Relaxed structures from a DFT study of Mg at the Σ11 (332)[1-10] symmetric tilt grain boundary in bcc Mo

They can include metastable forms and reference structures, such as a clean host or a free molecule. Learned potentials proposed many of the starting structures, and made any amorphous part.

A periodic cell (MgMo151), relaxed in r2SCAN with the first 24 atoms held:
152
Lattice="8.9117 5.225 0 -8.9117 5.225 0 0 0 25.9668" pbc="T T T"
Mo 0 1.098 0.653
Mo -4.456 6.323 0.653
Mo 0 6.323 0.653
Mo 4.456 6.323 0.653
Mo -6.684 4.911 0.96
Mo -2.228 4.911 0.96
Mo 2.228 4.911 0.96
Mo 6.684 4.911 0.96
Mo -4.456 3.46 1.868
Mo 0 3.46 1.868
Mo 4.456 3.46 1.868
Mo 0 8.685 1.868
Mo 0 0.848 24.099
Mo -4.456 6.073 24.099
Mo 0 6.073 24.099
Mo 4.456 6.073 24.099
Mo -2.228 2.299 25.007
Mo 2.228 2.299 25.007
Mo -2.228 7.524 25.007
Mo 2.228 7.524 25.007
Mo -4.456 3.711 25.314
Mo 0 3.711 25.314
Mo 4.456 3.711 25.314
Mo 0 8.936 25.314
Mo -2.23 2.034 2.455
Mo 2.229 2.037 2.462
Mo -2.23 7.261 2.46
Mo 2.229 7.259 2.457
Mo -0.002 0.591 3.148
Mo -4.456 5.816 3.15
Mo 0.003 5.816 3.148
Mo 4.456 5.813 3.151
Mo -6.686 4.41 3.782
Mo -2.225 4.41 3.783
Mo 2.227 4.409 3.787
Mo 6.686 4.409 3.787
Mo -4.454 2.98 4.496
Mo 0 2.977 4.494
Mo 4.457 2.98 4.497
Mo 0.001 8.202 4.493
Mo -2.229 1.563 5.141
Mo 2.223 1.556 5.134
Mo -2.218 6.782 5.134
Mo 2.235 6.788 5.142
Mo 0.006 0.13 5.828
Mo -4.453 5.348 5.81
Mo -0.001 5.355 5.827
Mo 4.458 5.356 5.817
Mo -6.69 3.932 6.484
Mo -2.214 3.934 6.485
Mo 2.23 3.936 6.483
Mo 6.69 3.937 6.485
Mo -4.452 7.735 7.101
Mo -0.002 2.498 7.162
Mo 0.012 7.724 7.161
Mo 4.462 7.724 7.17
Mo 2.234 6.319 7.836
Mo 6.688 6.32 7.837
Mo -6.655 6.318 7.862
Mo -2.247 6.317 7.861
Mo -4.449 4.839 8.459
Mo 4.463 4.846 8.512
Mo 0.016 4.877 8.491
Mo -0.003 10.101 8.49
Mo -2.216 3.452 9.198
Mo 2.187 3.49 9.182
Mo -2.173 8.715 9.182
Mo 2.231 8.677 9.197
Mo 0.002 2.046 9.841
Mg -4.449 7.262 9.784
Mo 0.012 7.271 9.839
Mo 4.462 7.277 9.837
Mo -6.712 5.813 10.543
Mo -2.184 5.813 10.543
Mo 2.233 5.838 10.528
Mo 6.697 5.837 10.526
Mo -4.447 4.442 11.101
Mo 0.005 4.416 11.134
Mo 4.463 4.444 11.144
Mo 0.013 9.639 11.134
Mo 2.254 2.946 11.97
Mo -2.22 2.954 11.998
Mo -2.244 8.173 11.966
Mo 2.231 8.175 11.996
Mo 4.465 6.776 12.33
Mo 0.003 1.549 12.351
Mo -4.447 6.733 12.4
Mo 0.011 6.774 12.352
Mo -4.461 4.105 13.632
Mo 0.002 4.106 13.642
Mo 4.454 4.111 13.635
Mo -0.006 9.333 13.642
Mo -6.686 5.515 13.929
Mo -2.228 5.511 13.927
Mo 2.232 5.517 13.92
Mo 6.678 5.518 13.924
Mo -0.003 1.733 14.873
Mo -4.46 6.957 14.884
Mo -0.005 6.958 14.874
Mo 4.452 6.965 14.866
Mo -2.23 3.171 15.433
Mo 2.227 3.173 15.434
Mo -2.231 8.397 15.433
Mo 2.224 8.396 15.435
Mo -4.458 4.618 16.136
Mo 0 4.619 16.136
Mo 4.454 4.622 16.132
Mo -0.003 9.844 16.137
Mo -6.688 6.029 16.772
Mo -2.232 6.029 16.773
Mo 2.225 6.029 16.771
Mo 6.68 6.029 16.77
Mo -0.002 2.238 17.481
Mo -4.457 7.465 17.486
Mo -0.001 7.463 17.481
Mo 4.455 7.462 17.479
Mo -2.231 3.661 18.126
Mo 2.225 3.661 18.126
Mo -2.231 8.886 18.126
Mo 2.225 8.886 18.126
Mo -4.458 5.091 18.807
Mo -0.001 5.092 18.805
Mo 4.455 5.093 18.804
Mo -0.002 10.317 18.805
Mo -6.687 6.519 19.479
Mo -2.228 6.518 19.479
Mo 2.226 6.519 19.477
Mo 6.682 6.519 19.477
Mo -4.458 2.722 20.15
Mo -0.002 2.722 20.15
Mo 4.454 2.721 20.149
Mo -0.002 7.947 20.15
Mo -6.685 4.151 20.826
Mo -2.229 4.152 20.827
Mo 2.228 4.152 20.826
Mo 6.683 4.151 20.826
Mo -0.003 0.351 21.477
Mo -4.458 5.576 21.476
Mo -0.001 5.576 21.477
Mo 4.453 5.576 21.475
Mo -2.228 1.784 22.183
Mo 2.228 1.784 22.184
Mo -2.228 7.009 22.183
Mo 2.228 7.008 22.183
Mo -4.458 3.194 22.819
Mo -0.002 3.194 22.818
Mo 4.455 3.194 22.819
Mo -0.001 8.419 22.818
Mo -6.685 4.641 23.515
Mo -2.229 4.64 23.514
Mo 2.228 4.641 23.515
Mo 6.683 4.641 23.515

A slab (MgMo151), relaxed in r2SCAN with the first 24 atoms held:
152
Lattice="8.9117 5.225 0 -8.9117 5.225 0 0 0 37.54" pbc="T T F"
Mo -0.002 0.821 16.909
Mo -4.458 6.046 16.909
Mo -0.002 6.046 16.909
Mo 4.454 6.046 16.909
Mo -2.23 2.281 17.808
Mo 2.226 2.281 17.808
Mo -2.23 7.506 17.808
Mo 2.226 7.506 17.808
Mo -4.458 3.699 18.123
Mo -0.002 3.699 18.123
Mo 4.454 3.699 18.123
Mo -0.002 8.924 18.123
Mo -0.002 1.111 19.419
Mo -4.458 6.336 19.419
Mo -0.002 6.336 19.419
Mo 4.454 6.336 19.419
Mo -6.686 4.928 19.713
Mo -2.23 4.928 19.713
Mo 2.226 4.928 19.713
Mo 6.682 4.928 19.713
Mo -4.458 3.476 20.641
Mo -0.002 3.476 20.641
Mo 4.454 3.476 20.641
Mo -0.002 8.701 20.641
Mo -4.458 4.199 6.487
Mo -0.002 4.199 6.487
Mo 4.453 4.199 6.487
Mo -0.002 9.424 6.487
Mo -6.687 5.54 7.046
Mo -2.231 5.54 7.047
Mo 2.225 5.54 7.047
Mo 6.681 5.54 7.047
Mo -0.002 1.807 7.62
Mo -4.458 7.032 7.62
Mo -0.002 7.032 7.62
Mo 4.454 7.032 7.62
Mo -2.228 3.154 8.18
Mo 2.228 3.154 8.181
Mo -2.228 8.379 8.181
Mo 2.228 8.379 8.181
Mo -4.457 4.621 8.91
Mo -0.001 4.621 8.91
Mo 4.455 4.621 8.91
Mo -0.001 9.846 8.91
Mo -6.685 6.01 9.57
Mo -2.229 6.01 9.57
Mo 2.226 6.01 9.57
Mo 6.682 6.01 9.57
Mo 0 2.244 10.252
Mo -4.456 7.468 10.252
Mo 0 7.469 10.252
Mo 4.455 7.468 10.252
Mo -2.231 3.654 10.927
Mo 2.225 3.654 10.927
Mo -2.231 8.879 10.927
Mo 2.225 8.879 10.927
Mo -4.457 5.084 11.63
Mo -0.001 5.084 11.63
Mo 4.455 5.084 11.63
Mo -0.001 10.309 11.63
Mo -6.686 6.515 12.287
Mo -2.231 6.516 12.287
Mo 2.226 6.515 12.287
Mo 6.681 6.515 12.287
Mo -4.459 2.72 12.956
Mo -0.003 2.719 12.956
Mo 4.453 2.719 12.956
Mo -0.003 7.944 12.956
Mo -6.686 4.139 13.64
Mo -2.23 4.139 13.64
Mo 2.226 4.138 13.64
Mo 6.682 4.138 13.641
Mo -0.003 0.335 14.276
Mo -4.459 5.56 14.276
Mo -0.003 5.56 14.276
Mo 4.453 5.56 14.277
Mo -2.23 1.765 14.979
Mo 2.225 1.766 14.98
Mo -2.23 6.991 14.979
Mo 2.225 6.99 14.979
Mo -4.459 3.173 15.619
Mo -0.003 3.173 15.62
Mo 4.453 3.174 15.62
Mo -0.003 8.399 15.62
Mo -6.687 4.621 16.31
Mo -2.231 4.621 16.31
Mo 2.225 4.621 16.311
Mo 6.681 4.621 16.31
Mo -2.231 2.044 21.227
Mo 2.225 2.044 21.222
Mo -2.231 7.269 21.22
Mo 2.224 7.27 21.227
Mo 0 0.6 21.923
Mo -4.46 5.822 21.922
Mo -0.007 5.825 21.924
Mo 4.452 5.824 21.917
Mo -6.687 4.417 22.56
Mo -2.231 4.417 22.56
Mo 2.225 4.415 22.56
Mo 6.682 4.415 22.561
Mo -4.458 2.983 23.267
Mo -0.003 2.985 23.26
Mo 4.453 2.987 23.254
Mo -0.005 8.21 23.261
Mo -2.233 1.563 23.895
Mo 2.237 1.569 23.91
Mo -2.241 6.793 23.909
Mo 2.227 6.788 23.897
Mo 0 0.146 24.581
Mo -4.46 5.372 24.59
Mo -0.004 5.371 24.582
Mo 4.453 5.356 24.588
Mo -6.69 3.94 25.247
Mo -2.227 3.941 25.248
Mo 2.225 3.938 25.252
Mo 6.679 3.938 25.255
Mo -0.002 2.507 25.902
Mo -0.003 7.734 25.901
Mo 4.456 7.739 25.912
Mo -4.456 7.735 25.952
Mo -6.684 6.302 26.618
Mo -2.232 6.303 26.617
Mo 2.23 6.307 26.607
Mo 6.678 6.307 26.604
Mo -4.457 4.89 27.276
Mo -0.001 4.896 27.287
Mo 4.454 4.884 27.287
Mo 0.002 10.121 27.287
Mo -2.217 3.441 27.96
Mo 2.213 3.441 27.973
Mo -2.213 8.668 27.972
Mo 2.215 8.663 27.958
Mo -0.004 2.038 28.612
Mo -4.455 7.264 28.648
Mo 0.001 7.263 28.612
Mo 4.457 7.253 28.623
Mo 6.664 5.829 29.348
Mo -6.621 5.845 29.389
Mo -2.292 5.843 29.386
Mo 2.247 5.83 29.353
Mo -4.458 4.375 29.855
Mo 4.456 4.401 29.934
Mo 0.003 4.475 29.899
Mo -0.006 9.7 29.9
Mo -2.208 2.987 30.491
Mo 2.13 3.037 30.475
Mo 2.205 8.212 30.489
Mo -2.132 8.263 30.476
Mo -0.014 1.623 31.038
Mo 0.002 6.849 31.038
Mo 4.455 6.839 31.041
Mg -4.456 6.762 31.457

A slab (MgMo151), relaxed in r2SCAN with the first 24 atoms held:
152
Lattice="8.9117 5.225 0 -8.9117 5.225 0 0 0 37.54" pbc="T T F"
Mo -0.002 0.821 16.909
Mo -4.458 6.046 16.909
Mo -0.002 6.046 16.909
Mo 4.454 6.046 16.909
Mo -2.23 2.281 17.808
Mo 2.226 2.281 17.808
Mo -2.23 7.506 17.808
Mo 2.226 7.506 17.808
Mo -4.458 3.699 18.123
Mo -0.002 3.699 18.123
Mo 4.454 3.699 18.123
Mo -0.002 8.924 18.123
Mo -0.002 1.111 19.419
Mo -4.458 6.336 19.419
Mo -0.002 6.336 19.419
Mo 4.454 6.336 19.419
Mo -6.686 4.928 19.713
Mo -2.23 4.928 19.713
Mo 2.226 4.928 19.713
Mo 6.682 4.928 19.713
Mo -4.458 3.476 20.641
Mo -0.002 3.476 20.641
Mo 4.454 3.476 20.641
Mo -0.002 8.701 20.641
Mo -4.458 4.198 6.487
Mo -0.002 4.198 6.486
Mo 4.454 4.198 6.486
Mo -0.002 9.423 6.486
Mo -6.687 5.54 7.046
Mo -2.231 5.54 7.046
Mo 2.225 5.54 7.046
Mo 6.681 5.54 7.046
Mo -0.002 1.806 7.62
Mo -4.458 7.031 7.62
Mo -0.002 7.031 7.62
Mo 4.454 7.031 7.62
Mo -2.228 3.154 8.18
Mo 2.228 3.154 8.18
Mo -2.228 8.379 8.18
Mo 2.228 8.379 8.18
Mo -4.457 4.621 8.91
Mo -0.001 4.621 8.91
Mo 4.455 4.621 8.91
Mo -0.001 9.846 8.91
Mo -6.685 6.009 9.569
Mo -2.229 6.009 9.569
Mo 2.227 6.009 9.569
Mo 6.682 6.009 9.569
Mo 0 2.243 10.251
Mo -4.456 7.468 10.252
Mo 0 7.468 10.251
Mo 4.456 7.468 10.251
Mo -2.231 3.653 10.927
Mo 2.225 3.653 10.927
Mo -2.231 8.878 10.927
Mo 2.225 8.878 10.927
Mo -4.457 5.083 11.63
Mo -0.001 5.083 11.63
Mo 4.455 5.083 11.63
Mo -0.001 10.308 11.63
Mo -6.686 6.515 12.287
Mo -2.231 6.515 12.287
Mo 2.225 6.515 12.287
Mo 6.681 6.515 12.287
Mo -4.459 2.719 12.956
Mo -0.003 2.719 12.956
Mo 4.453 2.719 12.956
Mo -0.003 7.944 12.956
Mo -6.686 4.138 13.64
Mo -2.23 4.138 13.64
Mo 2.226 4.138 13.64
Mo 6.682 4.138 13.64
Mo -0.003 0.335 14.276
Mo -4.459 5.56 14.276
Mo -0.003 5.56 14.276
Mo 4.453 5.56 14.276
Mo -2.23 1.765 14.979
Mo 2.226 1.765 14.979
Mo -2.23 6.99 14.979
Mo 2.226 6.99 14.979
Mo -4.459 3.173 15.62
Mo -0.003 3.173 15.62
Mo 4.453 3.173 15.619
Mo -0.003 8.398 15.619
Mo -6.687 4.621 16.311
Mo -2.231 4.621 16.31
Mo 2.225 4.621 16.311
Mo 6.681 4.621 16.311
Mo -2.231 2.048 21.222
Mo 2.224 2.047 21.23
Mo -2.231 7.269 21.227
Mo 2.225 7.272 21.231
Mo -0.003 0.599 21.92
Mo -4.458 5.824 21.921
Mo -0.004 5.824 21.921
Mo 4.452 5.824 21.919
Mo -6.685 4.418 22.557
Mo -2.23 4.416 22.562
Mo 2.224 4.417 22.559
Mo 6.682 4.418 22.551
Mo -4.456 2.987 23.265
Mo -0.007 2.987 23.265
Mo 4.457 2.99 23.27
Mo -0.008 8.214 23.27
Mo -2.23 1.559 23.898
Mo 2.226 1.567 23.898
Mo -2.23 6.794 23.905
Mo 2.227 6.793 23.899
Mo -0.001 0.141 24.584
Mo -4.459 5.372 24.584
Mo -0.003 5.372 24.586
Mo 4.453 5.366 24.584
Mo -6.684 3.941 25.25
Mo 2.222 3.942 25.25
Mo 6.681 3.936 25.274
Mo -2.231 3.952 25.26
Mo -0.009 2.51 25.908
Mo -4.461 7.728 25.914
Mo 0.003 7.729 25.913
Mo 4.463 7.736 25.91
Mo -6.684 6.303 26.611
Mo -2.231 6.314 26.615
Mo 2.223 6.303 26.611
Mo 6.682 6.31 26.604
Mo -4.455 4.898 27.291
Mo -0.004 4.899 27.292
Mo 4.453 4.887 27.276
Mo 0.002 10.112 27.276
Mo -2.228 8.681 27.936
Mo 2.22 3.422 27.956
Mo -2.228 3.451 27.966
Mo 2.234 8.647 27.956
Mo -0.018 2.045 28.623
Mo 4.472 7.269 28.621
Mo -4.417 7.282 28.674
Mo -0.041 7.281 28.673
Mo -6.702 5.803 29.325
Mo 2.245 5.803 29.323
Mo 6.684 5.781 29.318
Mo -2.228 5.79 29.381
Mo -4.473 4.45 29.918
Mo 0.015 4.452 29.919
Mo 4.407 4.455 29.884
Mo 0.045 9.681 29.887
Mo -2.234 2.964 30.504
Mo 2.206 2.951 30.498
Mo 2.245 8.173 30.495
Mg -2.231 8.335 30.885
Mo -0.034 1.607 31.042
Mo 4.484 6.829 31.042
Mo -4.665 6.754 31.063
Mo 0.199 6.752 31.063

A slab (MgMo151), relaxed in r2SCAN with the first 24 atoms held:
152
Lattice="8.9117 5.225 0 -8.9117 5.225 0 0 0 37.54" pbc="T T F"
Mo -0.002 0.821 16.909
Mo -4.458 6.046 16.909
Mo -0.002 6.046 16.909
Mo 4.454 6.046 16.909
Mo -2.23 2.281 17.808
Mo 2.226 2.281 17.808
Mo -2.23 7.506 17.808
Mo 2.226 7.506 17.808
Mo -4.458 3.699 18.123
Mo -0.002 3.699 18.123
Mo 4.454 3.699 18.123
Mo -0.002 8.924 18.123
Mo -0.002 1.111 19.419
Mo -4.458 6.336 19.419
Mo -0.002 6.336 19.419
Mo 4.454 6.336 19.419
Mo -6.686 4.928 19.713
Mo -2.23 4.928 19.713
Mo 2.226 4.928 19.713
Mo 6.682 4.928 19.713
Mo -4.458 3.476 20.641
Mo -0.002 3.476 20.641
Mo 4.454 3.476 20.641
Mo -0.002 8.701 20.641
Mo -4.458 4.198 6.487
Mo -0.002 4.198 6.487
Mo 4.453 4.198 6.487
Mo -0.002 9.423 6.487
Mo -6.687 5.539 7.046
Mo -2.231 5.539 7.046
Mo 2.225 5.539 7.046
Mo 6.681 5.539 7.046
Mo -0.002 1.806 7.62
Mo -4.458 7.031 7.62
Mo -0.002 7.031 7.62
Mo 4.454 7.031 7.62
Mo -2.228 3.154 8.18
Mo 2.228 3.154 8.18
Mo -2.228 8.379 8.18
Mo 2.228 8.379 8.18
Mo -4.457 4.621 8.91
Mo -0.001 4.621 8.91
Mo 4.455 4.621 8.91
Mo -0.001 9.846 8.91
Mo -6.685 6.009 9.569
Mo -2.229 6.009 9.569
Mo 2.226 6.009 9.569
Mo 6.682 6.009 9.569
Mo -0.001 2.243 10.252
Mo -4.456 7.468 10.252
Mo 0 7.468 10.252
Mo 4.456 7.468 10.252
Mo -2.231 3.653 10.927
Mo 2.225 3.653 10.927
Mo -2.231 8.878 10.927
Mo 2.225 8.878 10.927
Mo -4.457 5.083 11.63
Mo -0.001 5.083 11.63
Mo 4.455 5.083 11.63
Mo -0.001 10.308 11.63
Mo -6.686 6.515 12.287
Mo -2.23 6.515 12.287
Mo 2.225 6.515 12.287
Mo 6.681 6.515 12.287
Mo -4.459 2.719 12.956
Mo -0.003 2.719 12.956
Mo 4.453 2.719 12.956
Mo -0.003 7.944 12.956
Mo -6.686 4.138 13.64
Mo -2.23 4.138 13.64
Mo 2.226 4.138 13.64
Mo 6.682 4.138 13.64
Mo -0.003 0.335 14.276
Mo -4.459 5.56 14.275
Mo -0.003 5.56 14.275
Mo 4.453 5.56 14.276
Mo -2.23 1.765 14.979
Mo 2.226 1.765 14.979
Mo -2.23 6.99 14.979
Mo 2.225 6.99 14.979
Mo -4.459 3.173 15.62
Mo -0.003 3.173 15.62
Mo 4.453 3.173 15.619
Mo -0.003 8.398 15.619
Mo -6.687 4.621 16.31
Mo -2.231 4.621 16.311
Mo 2.225 4.621 16.31
Mo 6.681 4.621 16.31
Mo -2.231 2.045 21.23
Mo 2.225 2.044 21.228
Mo -2.231 7.27 21.218
Mo 2.224 7.27 21.228
Mo -0.004 0.599 21.921
Mo -4.455 5.825 21.926
Mo -0.007 5.825 21.925
Mo 4.453 5.823 21.921
Mo -6.687 4.414 22.561
Mo -2.23 4.417 22.564
Mo 2.227 4.415 22.561
Mo 6.681 4.41 22.563
Mo -4.461 2.987 23.266
Mo -0.002 2.986 23.266
Mo 4.452 2.984 23.266
Mo -0.003 8.209 23.266
Mo -2.23 1.567 23.902
Mo 2.226 1.562 23.898
Mo -2.23 6.788 23.914
Mo 2.225 6.787 23.898
Mo -0.005 0.146 24.584
Mo -4.463 5.365 24.584
Mo 0.002 5.366 24.584
Mo 4.456 5.371 24.585
Mo -2.231 3.938 25.248
Mo 6.68 3.945 25.248
Mo -6.685 3.936 25.259
Mo 2.223 3.936 25.259
Mo 0.006 2.509 25.914
Mo -4.456 7.734 25.905
Mo -0.002 7.735 25.905
Mo 4.447 7.734 25.913
Mo -6.681 6.297 26.614
Mo -2.231 6.303 26.586
Mo 2.221 6.296 26.615
Mo 6.682 6.311 26.614
Mo -4.44 4.898 27.302
Mo -0.019 4.899 27.3
Mo 4.457 4.894 27.289
Mo -0.004 10.12 27.289
Mo -2.23 3.415 27.959
Mo 2.249 3.422 27.969
Mo 2.204 8.646 27.968
Mo -2.228 8.66 27.962
Mo 0.01 2.049 28.625
Mo -4.448 7.268 28.634
Mo -0.01 7.268 28.634
Mo 4.443 7.272 28.626
Mo -6.682 5.799 29.363
Mo 2.225 5.8 29.363
Mo 6.684 5.853 29.356
Mg -2.229 5.796 29.466
Mo -4.564 4.421 29.932
Mo 0.106 4.42 29.932
Mo 4.473 4.463 29.915
Mo -0.019 9.69 29.916
Mo -2.23 2.967 30.493
Mo 2.236 2.951 30.504
Mo 2.213 8.176 30.503
Mo -2.228 8.344 30.518
Mo -4.425 6.864 31.034
Mo -0.036 6.864 31.034
Mo -0.02 1.612 31.054
Mo 4.473 6.836 31.054
